Relaxed crystal structures

CaNdMg4Sb4 (P-3m1), relaxed in r2SCAN+rVV10:
{"group": "P-3m1", "cell": {"a": 4.647, "c": 14.973}, "sites": [["Ca", "1a", 0, 0, 0], ["Nd", "1b", 0, 0, 0.5], ["Mg", "2d", "1/3", "2/3", 0.1828], ["Mg", "2d", "1/3", "2/3", 0.6824], ["Sb", "2d", "1/3", "2/3", 0.3755], ["Sb", "2d", "1/3", "2/3", 0.8766]]}

Sr2Ca (P-3m1), relaxed in r2SCAN+rVV10:
{"group": "P-3m1", "cell": {"a": 4.17, "c": 10.222}, "sites": [["Ca", "1a", 0, 0, 0], ["Sr", "2d", "1/3", "2/3", 0.3254]]}

BaCa2 (P-3m1), relaxed in r2SCAN+rVV10:
{"group": "P-3m1", "cell": {"a": 4.08, "c": 10.096}, "sites": [["Ba", "1a", 0, 0, 0], ["Ca", "2d", "1/3", "2/3", 0.3454]]}

Ba2Ca (P-3m1), relaxed in r2SCAN+rVV10:
{"group": "P-3m1", "cell": {"a": 4.295, "c": 10.491}, "sites": [["Ca", "1a", 0, 0, 0], ["Ba", "2d", "1/3", "2/3", 0.3213]]}

SrCa (P-3m1), relaxed in r2SCAN+rVV10:
{"group": "P-3m1", "cell": {"a": 4.109, "c": 20.093}, "sites": [["Ca", "1a", 0, 0, 0], ["Ca", "2d", "1/3", "2/3", 0.1552], ["Sr", "2d", "1/3", "2/3", 0.6777], ["Sr", "1b", 0, 0, 0.5]]}

Sr4Ca5 (P-3m1), relaxed in r2SCAN+rVV10:
{"group": "P-3m1", "cell": {"a": 4.088, "c": 30.044}, "sites": [["Ca", "1a", 0, 0, 0], ["Sr", "2d", "1/3", "2/3", 0.1129], ["Ca", "2d", "1/3", "2/3", 0.775], ["Sr", "2c", 0, 0, 0.3366], ["Ca", "2d", "1/3", "2/3", 0.4482]]}

Sr2Ca (P-3m1), relaxed in PBEsol:
{"group": "P-3m1", "cell": {"a": 4.083, "c": 9.96}, "sites": [["Ca", "1a", 0, 0, 0], ["Sr", "2d", "1/3", "2/3", 0.3261]]}
